Relaxed structures: P3121 IrGe4(0001) on P-3m1 Ge2Sb2Te5(0001)

3 cells of IrGe4(0001) on 7 of Ge2Sb2Te5(0001), with [1-100] along [5-4-10]; the film is strained by +4.4% and +4.4% in the plane and −3.2% along its normal. The learned potential PET-MAD placed the film on the substrate, for up to three pairs of terminations. DFT then relaxed up to 6 Å on each side of the interface, with the rest of the substrate held and the rest of the film rigid, and the same atoms of each slab alone.

The interface (88 Ge, 15 Ir, 28 Sb and 70 Te atoms), relaxed in r2SCAN+rVV10:
201
Lattice="-2.1216 11.0243 0 -8.4865 -7.3495 0 0 0 60.48" pbc="T T F"
Te -8.483 -2.448 7.59
Te -4.24 -2.448 7.59
Te -6.362 1.227 7.59
Te -2.118 1.227 7.59
Te -8.483 4.902 7.59
Te -4.24 4.902 7.59
Te -2.118 8.577 7.59
Sb -8.481 -7.346 9.296
Sb -6.359 -3.671 9.296
Sb -8.481 0.004 9.296
Sb -4.238 0.004 9.296
Sb -6.359 3.679 9.296
Sb -2.116 3.679 9.296
Sb -4.238 7.353 9.296
Te -8.485 -4.897 11.311
Te -6.363 -1.223 11.311
Te -2.12 -1.223 11.311
Te -8.485 2.452 11.311
Te -4.241 2.452 11.311
Te -6.363 6.127 11.311
Te -2.12 6.127 11.311
Ge -8.486 -2.45 12.971
Ge -4.243 -2.45 12.971
Ge -6.365 1.225 12.971
Ge -2.122 1.225 12.971
Ge -8.486 4.9 12.971
Ge -4.243 4.9 12.971
Ge -2.122 8.575 12.971
Te -6.365 -3.675 14.69
Te -8.486 0 14.69
Te -4.243 0 14.69
Te 0 0 14.69
Te -6.365 3.675 14.69
Te -2.122 3.675 14.69
Te -4.243 7.349 14.69
Ge -8.486 -4.9 16.409
Ge -6.365 -1.225 16.409
Ge -2.122 -1.225 16.409
Ge -8.486 2.45 16.409
Ge -4.243 2.45 16.409
Ge -6.365 6.125 16.409
Ge -2.122 6.125 16.409
Te -8.486 -2.45 18.068
Te -4.243 -2.45 18.068
Te -6.365 1.225 18.068
Te -2.122 1.225 18.068
Te -8.486 4.9 18.068
Te -4.243 4.9 18.068
Te -2.122 8.575 18.068
Sb -6.365 -3.675 20.097
Sb -8.486 0 20.097
Sb -4.243 0 20.097
Sb 0 0 20.097
Sb -6.365 3.675 20.097
Sb -2.122 3.675 20.097
Sb -4.243 7.349 20.097
Te -8.486 -4.9 21.8
Te -6.365 -1.225 21.8
Te -2.122 -1.225 21.8
Te -8.486 2.45 21.8
Te -4.243 2.45 21.8
Te -6.365 6.125 21.8
Te -2.122 6.125 21.8
Te -8.486 -2.45 24.91
Te -4.243 -2.45 24.91
Te -6.365 1.225 24.91
Te -2.122 1.225 24.91
Te -8.486 4.9 24.91
Te -4.243 4.9 24.91
Te -2.122 8.575 24.91
Sb -6.365 -3.675 26.613
Sb -8.486 0 26.613
Sb -4.243 0 26.613
Sb 0 0 26.613
Sb -6.365 3.675 26.613
Sb -2.122 3.675 26.613
Sb -4.243 7.349 26.613
Te -8.486 -4.9 28.642
Te -6.365 -1.225 28.642
Te -2.122 -1.225 28.642
Te -8.486 2.45 28.642
Te -4.243 2.45 28.642
Te -6.365 6.125 28.642
Te -2.122 6.125 28.642
Ge -8.486 -2.45 30.302
Ge -4.243 -2.45 30.302
Ge -6.365 1.225 30.302
Ge -2.122 1.225 30.302
Ge -8.486 4.9 30.302
Ge -4.243 4.9 30.302
Ge -2.122 8.575 30.302
Te -6.365 -3.675 32.02
Te -8.486 0 32.02
Te -4.243 0 32.02
Te 0 0 32.02
Te -6.365 3.675 32.02
Te -2.122 3.675 32.02
Te -4.243 7.349 32.02
Ge -8.486 -4.9 33.739
Ge -6.365 -1.225 33.739
Ge -2.122 -1.225 33.739
Ge -8.486 2.45 33.739
Ge -4.243 2.45 33.739
Ge -6.365 6.125 33.739
Ge -2.122 6.125 33.739
Te -8.499 -2.348 35.327
Te -8.521 4.883 35.274
Te -4.229 4.864 35.342
Te -6.437 1.249 35.421
Te -2.183 1.207 35.373
Te -2.138 8.588 35.445
Te -4.236 -2.537 35.457
Sb -4.148 0.082 37.23
Sb -4.314 7.397 37.268
Sb -6.259 3.88 37.517
Sb -8.013 -6.568 37.643
Sb -8.453 0.096 37.649
Sb -1.08 3.678 37.585
Sb -6.726 -4.064 38.362
Te -4.182 2.515 38.911
Te -2.274 -1.284 39.01
Te -8.44 2.683 39.238
Te -1.857 5.827 39.418
Te -6.385 -0.817 39.5
Te -5.87 6.016 39.584
Te -1.217 1.846 40.309
Ge -5.627 1.415 40.932
Ge -7.256 -4.304 40.997
Ge -2.869 7.98 41.345
Ir -2.941 -1.891 41.566
Ir -7.395 2.952 41.635
Ir -0.981 4.244 41.588
Ge -7.495 -1.7 41.91
Ge -5.518 4.459 41.925
Ge -1.386 -0.161 42.1
Ge -5.114 -2.845 42.319
Ge -3.227 3.447 42.428
Ge -9.564 2.12 42.501
Ge -4.376 -0.067 42.589
Ge -8.635 4.899 42.674
Ge -2.18 6.054 42.87
Ge -8.89 -4.271 43.687
Ge -6.811 1.861 43.729
Ge -4.609 7.996 43.679
Ir -6.5 -0.695 43.939
Ir -0.118 0.542 44.009
Ir -4.433 5.458 43.975
Ge -2.742 1.308 44.186
Ge -6.935 6.166 44.177
Ge -8.986 -0.09 44.325
Ge -4.761 -2.239 45.053
Ge -8.996 2.646 45.102
Ge -2.667 3.928 45.089
Ge -7.549 -2.723 45.214
Ge -5.443 3.422 45.234
Ge -3.309 9.538 45.242
Ge -7.854 -5.792 46.186
Ge -5.75 0.32 46.154
Ge -3.642 6.47 46.16
Ir -5.822 -4.19 46.442
Ir -3.701 1.935 46.442
Ir -1.579 8.059 46.442
Ge -9.393 -1.797 46.811
Ge -3.028 -0.572 46.811
Ge -7.271 4.328 46.811
Ge -5.52 -1.926 47.718
Ge -7.796 0.779 47.697
Ge -1.431 2.003 47.697
Ge -9.763 2.974 47.718
Ge -3.398 4.199 47.718
Ge -5.674 6.903 47.697
Ge -7.06 -4.116 48.674
Ge -4.939 2.008 48.674
Ge -2.817 8.133 48.674
Ir -3.168 -1.911 48.946
Ir -7.412 2.988 48.946
Ir -1.047 4.213 48.946
Ge -7.772 -1.286 49.283
Ge -1.407 -0.061 49.283
Ge -5.65 4.839 49.283
Ge -5.292 -2.723 50.258
Ge -4.361 0.012 50.303
Ge -9.535 2.177 50.258
Ge -3.17 3.402 50.258
Ge -8.604 4.912 50.303
Ge -2.24 6.137 50.303
Ge -8.871 -4.452 51.024
Ge -6.75 1.673 51.024
Ge -4.628 7.797 51.024
Ir -6.572 -0.786 51.318
Ir -0.207 0.439 51.318
Ir -4.45 5.339 51.318
Ge -8.972 -0.146 51.922
Ge -2.607 1.079 51.922
Ge -6.85 5.979 51.922
Ge -8.085 -2.553 52.691
Ge -1.72 -1.328 52.691
Ge -5.963 3.571 52.691
Ge -5.475 -2.529 52.914
Ge -9.719 2.371 52.914
Ge -3.354 3.596 52.914

The strained slab of P3121 IrGe4(0001) alone (60 Ge and 15 Ir atoms), relaxed in r2SCAN+rVV10:
75
Lattice="-2.1216 11.0243 0 -8.4865 -7.3495 0 0 0 25.6" pbc="T T F"
Ge -7.334 -4.514 6.869
Ge -5.213 1.611 6.869
Ge -3.092 7.735 6.871
Ir -3.037 -2.09 7.454
Ir -7.28 2.81 7.454
Ir -0.915 4.034 7.454
Ge -5.132 -3.31 7.651
Ge -9.375 1.591 7.654
Ge -3.01 2.815 7.652
Ge -7.446 -2.027 8.035
Ge -1.082 -0.802 8.034
Ge -5.325 4.098 8.035
Ge -4.357 -0.27 8.484
Ge -8.6 4.63 8.484
Ge -2.235 5.854 8.484
Ge -8.974 -4.292 9.589
Ge -6.852 1.833 9.589
Ge -4.731 7.957 9.589
Ir -6.548 -0.651 9.791
Ir -0.183 0.574 9.791
Ir -4.427 5.474 9.791
Ge -9.095 -0.001 9.877
Ge -2.731 1.224 9.876
Ge -6.974 6.123 9.876
Ge -4.787 -2.224 10.778
Ge -9.03 2.675 10.777
Ge -2.665 3.901 10.778
Ge -7.561 -2.678 10.998
Ge -5.439 3.447 10.998
Ge -3.318 9.571 10.998
Ge -7.86 -5.778 11.927
Ge -5.738 0.347 11.927
Ge -3.616 6.471 11.927
Ir -5.832 -4.165 12.159
Ir -3.711 1.959 12.159
Ir -1.589 8.084 12.159
Ge -9.403 -1.773 12.528
Ge -3.038 -0.548 12.528
Ge -7.281 4.352 12.528
Ge -5.53 -1.902 13.435
Ge -7.806 0.803 13.414
Ge -1.441 2.028 13.414
Ge -9.773 2.998 13.435
Ge -3.408 4.223 13.435
Ge -5.684 6.927 13.414
Ge -7.07 -4.092 14.39
Ge -4.949 2.033 14.39
Ge -2.827 8.157 14.39
Ir -3.178 -1.887 14.662
Ir -7.422 3.013 14.662
Ir -1.057 4.238 14.662
Ge -7.782 -1.262 15
Ge -1.417 -0.037 15
Ge -5.66 4.863 15
Ge -5.302 -2.698 15.975
Ge -4.371 0.037 16.02
Ge -9.545 2.201 15.975
Ge -3.18 3.426 15.975
Ge -8.614 4.936 16.02
Ge -2.25 6.161 16.02
Ge -8.882 -4.428 16.741
Ge -6.76 1.697 16.741
Ge -4.638 7.822 16.741
Ir -6.582 -0.762 17.035
Ir -0.217 0.463 17.035
Ir -4.46 5.363 17.035
Ge -8.981 -0.122 17.639
Ge -2.617 1.103 17.639
Ge -6.86 6.003 17.639
Ge -8.095 -2.529 18.408
Ge -1.73 -1.304 18.408
Ge -5.973 3.596 18.408
Ge -5.485 -2.505 18.631
Ge -9.729 2.395 18.631
Ge -3.364 3.62 18.631

The interface (88 Ge, 15 Ir, 28 Sb and 70 Te atoms), relaxed in r2SCAN+rVV10:
201
Lattice="-2.1216 11.0243 0 -8.4865 -7.3495 0 0 0 60.48" pbc="T T F"
Te -8.483 -2.448 7.505
Te -4.24 -2.448 7.505
Te -6.362 1.227 7.505
Te -2.118 1.227 7.505
Te -8.483 4.902 7.505
Te -4.24 4.902 7.505
Te -2.118 8.577 7.505
Sb -8.481 -7.346 9.211
Sb -6.359 -3.671 9.211
Sb -8.481 0.004 9.211
Sb -4.238 0.004 9.211
Sb -6.359 3.679 9.211
Sb -2.116 3.679 9.211
Sb -4.238 7.353 9.211
Te -8.485 -4.897 11.226
Te -6.363 -1.223 11.226
Te -2.12 -1.223 11.226
Te -8.485 2.452 11.226
Te -4.241 2.452 11.226
Te -6.363 6.127 11.226
Te -2.12 6.127 11.226
Ge -8.486 -2.45 12.886
Ge -4.243 -2.45 12.886
Ge -6.365 1.225 12.886
Ge -2.122 1.225 12.886
Ge -8.486 4.9 12.886
Ge -4.243 4.9 12.886
Ge -2.122 8.575 12.886
Te -6.365 -3.675 14.605
Te -8.486 0 14.605
Te -4.243 0 14.605
Te 0 0 14.605
Te -6.365 3.675 14.605
Te -2.122 3.675 14.605
Te -4.243 7.349 14.605
Ge -8.486 -4.9 16.324
Ge -6.365 -1.225 16.324
Ge -2.122 -1.225 16.324
Ge -8.486 2.45 16.324
Ge -4.243 2.45 16.324
Ge -6.365 6.125 16.324
Ge -2.122 6.125 16.324
Te -8.486 -2.45 17.983
Te -4.243 -2.45 17.983
Te -6.365 1.225 17.983
Te -2.122 1.225 17.983
Te -8.486 4.9 17.983
Te -4.243 4.9 17.983
Te -2.122 8.575 17.983
Sb -6.365 -3.675 20.012
Sb -8.486 0 20.012
Sb -4.243 0 20.012
Sb 0 0 20.012
Sb -6.365 3.675 20.012
Sb -2.122 3.675 20.012
Sb -4.243 7.349 20.012
Te -8.486 -4.9 21.715
Te -6.365 -1.225 21.715
Te -2.122 -1.225 21.715
Te -8.486 2.45 21.715
Te -4.243 2.45 21.715
Te -6.365 6.125 21.715
Te -2.122 6.125 21.715
Te -8.486 -2.45 24.825
Te -4.243 -2.45 24.825
Te -6.365 1.225 24.825
Te -2.122 1.225 24.825
Te -8.486 4.9 24.825
Te -4.243 4.9 24.825
Te -2.122 8.575 24.825
Sb -6.365 -3.675 26.528
Sb -8.486 0 26.528
Sb -4.243 0 26.528
Sb 0 0 26.528
Sb -6.365 3.675 26.528
Sb -2.122 3.675 26.528
Sb -4.243 7.349 26.528
Te -8.486 -4.9 28.557
Te -6.365 -1.225 28.557
Te -2.122 -1.225 28.557
Te -8.486 2.45 28.557
Te -4.243 2.45 28.557
Te -6.365 6.125 28.557
Te -2.122 6.125 28.557
Ge -8.486 -2.45 30.216
Ge -4.243 -2.45 30.216
Ge -6.365 1.225 30.216
Ge -2.122 1.225 30.216
Ge -8.486 4.9 30.216
Ge -4.243 4.9 30.216
Ge -2.122 8.575 30.216
Te -6.365 -3.675 31.935
Te -8.486 0 31.935
Te -4.243 0 31.935
Te 0 0 31.935
Te -6.365 3.675 31.935
Te -2.122 3.675 31.935
Te -4.243 7.349 31.935
Ge -8.486 -4.9 33.654
Ge -6.365 -1.225 33.654
Ge -2.122 -1.225 33.654
Ge -8.486 2.45 33.654
Ge -4.243 2.45 33.654
Ge -6.365 6.125 33.654
Ge -2.122 6.125 33.654
Te -8.417 -2.463 35.293
Te -4.234 -2.483 35.301
Te -6.34 1.19 35.347
Te -2.129 1.207 35.294
Te -4.246 4.918 35.304
Te -8.476 4.884 35.356
Te -2.138 8.545 35.356
Sb -8.662 -0.052 37.193
Sb -4.287 -0.085 37.241
Sb -2.108 3.644 37.194
Sb -6.275 3.859 37.303
Sb -6.351 -3.677 37.404
Sb -0.025 -0.016 37.366
Sb -4.344 7.389 37.812
Te -8.424 2.41 38.907
Te -4.149 2.378 38.948
Te -8.543 -4.882 39.004
Te -6.394 -1.174 39.089
Te -2.233 6.056 39.345
Te -2.039 -1.1 39.381
Te -6.484 6.2 39.462
Ge -3.261 3.973 41.099
Ge -5.212 -2.58 41.154
Ge -9.474 3.376 41.233
Ge -4.946 1.405 41.629
Ge -2.618 7.467 41.79
Ge -6.982 -4.978 41.853
Ir -3.201 9.862 41.988
Ir -7.446 -2.484 42.18
Ir -5.383 3.817 42.269
Ge -1.136 3.745 42.523
Ge -3.213 -2.236 42.639
Ge -7.48 2.591 42.605
Ge -6.458 -0.283 43.005
Ge -2.937 0.519 43.03
Ge -4.288 5.957 43.067
Ge -9.185 -0.85 43.157
Ge -0.253 0.978 43.187
Ge -7.106 5.368 43.239
Ge -2.235 9.203 44.205
Ge -6.474 -3.056 44.323
Ge -4.38 3.078 44.324
Ir -8.227 1.138 44.483
Ir -1.886 2.407 44.501
Ir -6.073 7.291 44.499
Ge -4.416 -1.018 44.734
Ge -8.649 3.774 44.82
Ge -2.284 5.046 44.761
Ge -8.257 -4.215 45.794
Ge -7.076 -0.792 45.763
Ge -0.734 0.431 45.794
Ge -6.139 1.891 45.795
Ge -4.933 5.344 45.775
Ge -3.978 8.047 45.783
Ge -5.173 -4.31 46.648
Ge -9.416 0.59 46.648
Ge -3.052 1.815 46.648
Ir -4.874 -0.008 47.004
Ir -9.117 4.891 47.004
Ir -2.753 6.116 47.004
Ge -8.854 -2.258 47.373
Ge -2.489 -1.033 47.373
Ge -6.732 3.867 47.373
Ge -5.279 -2.245 48.227
Ge -9.522 2.655 48.227
Ge -3.157 3.88 48.227
Ge -7.109 -0.063 48.396
Ge -0.744 1.162 48.396
Ge -4.988 6.062 48.396
Ge -6.946 -4.839 49.218
Ge -4.825 1.286 49.218
Ge -2.703 7.411 49.218
Ir -7.508 -2.366 49.453
Ir -5.386 3.758 49.453
Ir -3.265 9.883 49.453
Ge -3.296 -2.618 49.812
Ge -7.539 2.282 49.812
Ge -1.174 3.507 49.812
Ge -9.215 -0.839 50.53
Ge -2.85 0.386 50.53
Ge -7.093 5.285 50.53
Ge -8.295 -6.151 51.201
Ge -6.173 -0.026 51.201
Ge -4.052 6.098 51.201
Ge -6.343 -2.651 51.706
Ge -4.222 3.474 51.706
Ge -2.1 9.599 51.706
Ir -8.309 1.089 51.846
Ir -1.945 2.314 51.846
Ir -6.188 7.214 51.846
Ge -3.88 -1.395 52.278
Ge -8.124 3.505 52.278
Ge -1.759 4.729 52.278
Ge -8.229 -1.105 53.021
Ge -1.864 0.12 53.021
Ge -6.107 5.02 53.021

The strained slab of P3121 IrGe4(0001) alone (60 Ge and 15 Ir atoms), relaxed in r2SCAN+rVV10:
75
Lattice="-2.1216 11.0243 0 -8.4865 -7.3495 0 0 0 25.6" pbc="T T F"
Ge -5.484 -1.49 6.79
Ge -9.727 3.41 6.79
Ge -3.362 4.636 6.79
Ge -6.999 -4.891 7.472
Ge -4.877 1.234 7.471
Ge -2.756 7.358 7.471
Ir -7.496 -2.464 7.886
Ir -5.374 3.66 7.886
Ir -3.253 9.784 7.886
Ge -3.381 -2.279 8.22
Ge -7.625 2.621 8.22
Ge -1.26 3.846 8.22
Ge -9.25 -0.834 8.833
Ge -2.886 0.39 8.833
Ge -7.129 5.29 8.833
Ge -8.638 -6.418 8.906
Ge -6.515 -0.294 8.906
Ge -4.393 5.83 8.908
Ge -6.47 -3.171 9.935
Ge -4.348 2.953 9.935
Ge -2.227 9.079 9.935
Ir -8.229 1.117 10.193
Ir -1.864 2.342 10.193
Ir -6.107 7.242 10.193
Ge -4.413 -1.162 10.537
Ge -8.656 3.738 10.537
Ge -2.293 4.963 10.536
Ge -8.254 -4.236 11.516
Ge -7.073 -0.822 11.518
Ge -0.708 0.403 11.518
Ge -6.133 1.889 11.516
Ge -4.952 5.303 11.519
Ge -4.011 8.013 11.516
Ge -5.16 -4.325 12.376
Ge -9.404 0.575 12.376
Ge -3.039 1.799 12.376
Ir -4.861 -0.024 12.733
Ir -9.105 4.876 12.733
Ir -2.74 6.101 12.733
Ge -8.841 -2.273 13.101
Ge -2.476 -1.048 13.101
Ge -6.72 3.852 13.101
Ge -5.266 -2.26 13.956
Ge -9.509 2.64 13.956
Ge -3.144 3.865 13.956
Ge -7.096 -0.078 14.124
Ge -0.731 1.147 14.124
Ge -4.975 6.046 14.124
Ge -6.933 -4.854 14.946
Ge -4.812 1.271 14.946
Ge -2.69 7.396 14.946
Ir -7.495 -2.382 15.181
Ir -5.373 3.743 15.181
Ir -3.252 9.867 15.181
Ge -3.283 -2.633 15.54
Ge -7.526 2.267 15.54
Ge -1.161 3.491 15.54
Ge -9.202 -0.854 16.258
Ge -2.837 0.37 16.258
Ge -7.08 5.27 16.258
Ge -8.282 -6.166 16.929
Ge -6.16 -0.041 16.929
Ge -4.039 6.083 16.929
Ge -6.33 -2.666 17.434
Ge -4.209 3.459 17.434
Ge -2.087 9.584 17.434
Ir -8.297 1.074 17.574
Ir -1.932 2.299 17.574
Ir -6.175 7.199 17.574
Ge -3.868 -1.41 18.006
Ge -8.111 3.489 18.006
Ge -1.746 4.714 18.006
Ge -8.216 -1.12 18.749
Ge -1.851 0.105 18.749
Ge -6.094 5.005 18.749

The interface (88 Ge, 15 Ir, 28 Sb and 70 Te atoms), relaxed in r2SCAN+rVV10:
201
Lattice="-2.1216 11.0243 0 -8.4865 -7.3495 0 0 0 60.48" pbc="T T F"
Te -8.483 -2.448 7.5
Te -4.24 -2.448 7.5
Te -6.362 1.227 7.5
Te -2.118 1.227 7.5
Te -8.483 4.902 7.5
Te -4.24 4.902 7.5
Te -2.118 8.577 7.5
Sb -8.481 -7.346 9.207
Sb -6.359 -3.671 9.207
Sb -8.481 0.004 9.207
Sb -4.238 0.004 9.207
Sb -6.359 3.679 9.207
Sb -2.116 3.679 9.207
Sb -4.238 7.353 9.207
Te -8.485 -4.897 11.222
Te -6.363 -1.223 11.222
Te -2.12 -1.223 11.222
Te -8.485 2.452 11.222
Te -4.241 2.452 11.222
Te -6.363 6.127 11.222
Te -2.12 6.127 11.222
Ge -8.486 -2.45 12.882
Ge -4.243 -2.45 12.882
Ge -6.365 1.225 12.882
Ge -2.122 1.225 12.882
Ge -8.486 4.9 12.882
Ge -4.243 4.9 12.882
Ge -2.122 8.575 12.882
Te -6.365 -3.675 14.601
Te -8.486 0 14.601
Te -4.243 0 14.601
Te 0 0 14.601
Te -6.365 3.675 14.601
Te -2.122 3.675 14.601
Te -4.243 7.349 14.601
Ge -8.486 -4.9 16.32
Ge -6.365 -1.225 16.32
Ge -2.122 -1.225 16.32
Ge -8.486 2.45 16.32
Ge -4.243 2.45 16.32
Ge -6.365 6.125 16.32
Ge -2.122 6.125 16.32
Te -8.486 -2.45 17.979
Te -4.243 -2.45 17.979
Te -6.365 1.225 17.979
Te -2.122 1.225 17.979
Te -8.486 4.9 17.979
Te -4.243 4.9 17.979
Te -2.122 8.575 17.979
Sb -6.365 -3.675 20.008
Sb -8.486 0 20.008
Sb -4.243 0 20.008
Sb 0 0 20.008
Sb -6.365 3.675 20.008
Sb -2.122 3.675 20.008
Sb -4.243 7.349 20.008
Te -8.486 -4.9 21.711
Te -6.365 -1.225 21.711
Te -2.122 -1.225 21.711
Te -8.486 2.45 21.711
Te -4.243 2.45 21.711
Te -6.365 6.125 21.711
Te -2.122 6.125 21.711
Te -8.486 -2.45 24.821
Te -4.243 -2.45 24.821
Te -6.365 1.225 24.821
Te -2.122 1.225 24.821
Te -8.486 4.9 24.821
Te -4.243 4.9 24.821
Te -2.122 8.575 24.821
Sb -6.365 -3.675 26.524
Sb -8.486 0 26.524
Sb -4.243 0 26.524
Sb 0 0 26.524
Sb -6.365 3.675 26.524
Sb -2.122 3.675 26.524
Sb -4.243 7.349 26.524
Te -8.486 -4.9 28.553
Te -6.365 -1.225 28.553
Te -2.122 -1.225 28.553
Te -8.486 2.45 28.553
Te -4.243 2.45 28.553
Te -6.365 6.125 28.553
Te -2.122 6.125 28.553
Ge -8.486 -2.45 30.212
Ge -4.243 -2.45 30.212
Ge -6.365 1.225 30.212
Ge -2.122 1.225 30.212
Ge -8.486 4.9 30.212
Ge -4.243 4.9 30.212
Ge -2.122 8.575 30.212
Te -6.365 -3.675 31.931
Te -8.486 0 31.931
Te -4.243 0 31.931
Te 0 0 31.931
Te -6.365 3.675 31.931
Te -2.122 3.675 31.931
Te -4.243 7.349 31.931
Ge -8.486 -4.9 33.65
Ge -6.365 -1.225 33.65
Ge -2.122 -1.225 33.65
Ge -8.486 2.45 33.65
Ge -4.243 2.45 33.65
Ge -6.365 6.125 33.65
Ge -2.122 6.125 33.65
Te -4.274 -2.485 35.344
Te -8.483 -2.444 35.314
Te -6.371 1.228 35.278
Te -2.121 1.193 35.301
Te -8.456 4.907 35.303
Te -4.233 4.868 35.337
Te -2.115 8.638 35.363
Sb -6.327 -3.641 37.322
Sb -4.26 0.034 37.252
Sb -4.241 7.305 37.316
Sb -8.47 -0.002 37.385
Sb -2.117 3.65 37.384
Sb -6.411 3.663 37.4
Sb -2.118 10.975 37.38
Te -2.149 -1.213 38.99
Te -2.121 6.082 39.026
Te -6.33 -1.194 39.059
Te -4.242 2.428 39.075
Te -6.347 6.12 39.056
Te -8.493 2.411 39.191
Te -8.536 -4.858 39.297
Ge -6.622 -3.354 41.281
Ge -3.032 8.298 41.29
Ge -3.868 4.356 41.409
Ge -3.517 -2.848 41.456
Ge -6.316 1.608 41.66
Ge -1.354 3.263 41.772
Ge -8.31 4.453 42.263
Ge -4.328 -0.479 42.456
Ge -2.098 5.956 42.575
Ir -8.273 -2.387 42.831
Ir -5.928 3.836 42.835
Ir -1.907 -1.121 42.921
Ge -6.37 6.357 43.102
Ge -8.053 0.138 43.19
Ge -1.94 1.303 43.251
Ge -6.918 -4.42 43.868
Ge -10.22 3.313 43.851
Ge -6.053 -1.621 43.976
Ge -4.826 1.845 43.974
Ge -2.734 7.991 44.029
Ge -3.889 4.575 44.152
Ge -7.31 3.327 44.844
Ge -3.07 -1.653 44.987
Ge -0.859 4.46 45.01
Ir -9.053 1.418 45.209
Ir -4.857 -3.491 45.281
Ir -2.692 2.627 45.273
Ge -8.68 -5.687 45.527
Ge -6.599 0.524 45.554
Ge -4.54 6.594 45.603
Ge -7.133 -3.444 46.543
Ge -9.485 -0.805 46.522
Ge -3.12 0.42 46.522
Ge -5.012 2.68 46.543
Ge -7.363 5.319 46.522
Ge -2.89 8.805 46.543
Ge -4.722 -2.155 47.42
Ge -8.965 2.745 47.42
Ge -2.6 3.97 47.42
Ir -7.508 -5.787 47.775
Ir -5.386 0.338 47.775
Ir -3.265 6.462 47.775
Ge -7.47 -1.206 48.147
Ge -1.105 0.019 48.147
Ge -5.348 4.918 48.147
Ge -7.124 1.813 48.977
Ge -0.759 3.038 48.977
Ge -5.002 7.938 48.977
Ge -6.461 -3.842 49.177
Ge -4.339 2.283 49.177
Ge -2.217 8.407 49.177
Ge -4.408 -0.369 50.076
Ge -8.651 4.531 50.076
Ge -2.286 5.756 50.076
Ir -8.24 -2.297 50.21
Ir -1.875 -1.072 50.21
Ir -6.119 3.828 50.21
Ge -8.518 0.207 50.453
Ge -2.153 1.432 50.453
Ge -6.396 6.332 50.453
Ge -6.06 -1.818 51.485
Ge -10.303 3.082 51.485
Ge -3.938 4.307 51.485
Ge -9.161 -3.494 52.09
Ge -2.796 -2.269 52.09
Ge -7.039 2.631 52.09
Ge -6.832 -4.823 52.23
Ge -4.711 1.301 52.23
Ge -2.589 7.426 52.23
Ir -4.73 -3.622 52.53
Ir -8.973 1.278 52.53
Ir -2.608 2.503 52.53
Ge -6.91 0.05 53.014
Ge -0.545 1.274 53.014
Ge -4.788 6.174 53.014

The strained slab of P3121 IrGe4(0001) alone (60 Ge and 15 Ir atoms), relaxed in r2SCAN+rVV10:
75
Lattice="-2.1216 11.0243 0 -8.4865 -7.3495 0 0 0 25.6" pbc="T T F"
Ge -3.013 8.316 6.894
Ge -3.454 -2.922 7.005
Ge -6.712 -3.953 7.161
Ge -3.771 4.416 7.222
Ge -6.087 1.406 7.528
Ge -8.322 4.541 7.887
Ge -1.615 3.262 8.041
Ge -1.956 6.108 7.974
Ge -4.281 -0.701 8.057
Ir -5.959 3.83 8.518
Ir -8.258 -2.493 8.56
Ir -1.848 -1.27 8.613
Ge -6.343 6.369 8.761
Ge -7.943 0.034 8.963
Ge -1.924 1.072 9.04
Ge -10.141 3.227 9.524
Ge -6.877 -4.472 9.714
Ge -5.976 -1.698 9.682
Ge -2.656 7.868 9.7
Ge -4.827 1.843 9.756
Ge -3.887 4.515 9.812
Ge -7.255 3.273 10.55
Ge -2.985 -1.734 10.719
Ge -9.252 -2.948 10.77
Ir -8.985 1.357 10.928
Ir -2.625 2.585 10.939
Ir -4.798 -3.545 11.009
Ge -8.624 -5.799 11.254
Ge -6.538 0.456 11.302
Ge -4.457 6.542 11.305
Ge -9.425 -0.86 12.249
Ge -3.06 0.365 12.249
Ge -7.303 5.264 12.249
Ge -7.073 -3.499 12.27
Ge -4.951 2.625 12.27
Ge -2.83 8.75 12.27
Ge -4.661 -2.21 13.147
Ge -8.905 2.69 13.147
Ge -2.54 3.915 13.147
Ir -7.447 -5.842 13.502
Ir -5.326 0.282 13.502
Ir -3.204 6.407 13.502
Ge -7.409 -1.261 13.874
Ge -1.044 -0.036 13.874
Ge -5.287 4.863 13.874
Ge -7.063 1.758 14.704
Ge -0.698 2.983 14.704
Ge -4.942 7.883 14.704
Ge -6.4 -3.897 14.905
Ge -4.278 2.228 14.905
Ge -2.157 8.352 14.905
Ge -4.347 -0.424 15.803
Ge -8.59 4.476 15.803
Ge -2.225 5.701 15.803
Ir -8.179 -2.352 15.938
Ir -1.815 -1.127 15.938
Ir -6.058 3.773 15.938
Ge -8.457 0.152 16.18
Ge -2.092 1.377 16.18
Ge -6.336 6.277 16.18
Ge -5.999 -1.873 17.213
Ge -10.242 3.027 17.213
Ge -3.877 4.252 17.213
Ge -9.1 -3.549 17.818
Ge -2.735 -2.324 17.818
Ge -6.978 2.575 17.818
Ge -6.772 -4.878 17.957
Ge -4.65 1.246 17.957
Ge -2.529 7.371 17.957
Ir -4.669 -3.677 18.257
Ir -8.912 1.223 18.257
Ir -2.547 2.448 18.257
Ge -6.849 -0.006 18.741
Ge -0.484 1.219 18.741
Ge -4.728 6.119 18.741
